Relaxed point defects in LuMg4Ga2 (Cmmm)

Each is one defect in a periodic cell, named by the atoms that it adds and removes. Nearby atoms may have rearranged, and its site needn't be the most stable one. Unless it was free, the lattice is the bulk crystal's, which may come from another functional.

One interstitial N atom (Ga16Lu8Mg32N), relaxed in r2SCAN with the lattice free:
57
Lattice="-8.5072 0 0 4.2536 0 -8.45 17.0144 -16.4565 -16.9001" pbc="T T T"
Ga 14.811 -15.287 -23.158
Ga 19.221 -15.287 -23.158
Mg 10.636 -13.482 -21.13
Mg 14.889 -13.482 -21.13
Ga 10.557 -15.287 -19.101
Ga 14.968 -15.287 -19.101
Mg 12.762 -13.587 -19.014
Mg 8.509 -13.525 -19.017
Mg 10.599 -11.08 -19.043
Mg 14.926 -11.08 -19.043
Lu 8.509 -16.443 -16.905
Lu 12.762 -15.949 -16.905
Mg 10.642 -13.56 -16.905
N 12.762 -13.607 -16.905
Mg 14.883 -13.56 -16.905
Mg 12.762 -11.384 -16.905
Mg 8.509 -11.148 -16.905
Lu 6.391 -8.24 -16.905
Lu 10.626 -8.24 -16.905
Ga 4.255 -9.461 -14.876
Mg 12.762 -13.587 -14.795
Mg 8.509 -13.525 -14.792
Mg 6.419 -11.08 -14.767
Mg 10.599 -11.08 -14.767
Ga 8.509 -9.391 -14.782
Ga 4.255 -7.075 -14.788
Ga 8.509 -7.022 -14.786
Mg 4.255 -11.117 -12.714
Lu 6.382 -8.227 -12.68
Lu 10.636 -8.227 -12.68
Mg 4.255 -5.31 -12.684
Mg 8.509 -5.31 -12.675
Mg 8.509 -11.117 -12.645
Ga 4.255 -9.391 -10.578
Ga 8.509 -7.075 -10.572
Ga 4.255 -7.022 -10.573
Mg 2.12 -5.345 -10.556
Mg 6.39 -5.345 -10.556
Mg 0.002 -2.869 -10.55
Mg 4.255 -2.901 -10.563
Ga 8.509 -9.461 -10.483
Mg 0.002 -5.306 -8.455
Mg 4.255 -5.3 -8.455
Mg -2.152 -2.912 -8.455
Mg 2.155 -2.912 -8.455
Mg -2.117 -5.345 -6.354
Mg 2.12 -5.345 -6.354
Mg 0.002 -2.869 -6.359
Mg 4.255 -2.901 -6.346
Ga -2.142 -1.197 -6.332
Ga 2.146 -1.197 -6.332
Lu 0.002 -0.006 -4.305
Mg -2.125 -2.94 -4.23
Mg 2.128 -2.94 -4.23
Lu -4.252 -0.006 -4.154
Ga -6.396 -1.197 -2.128
Ga -2.108 -1.197 -2.128
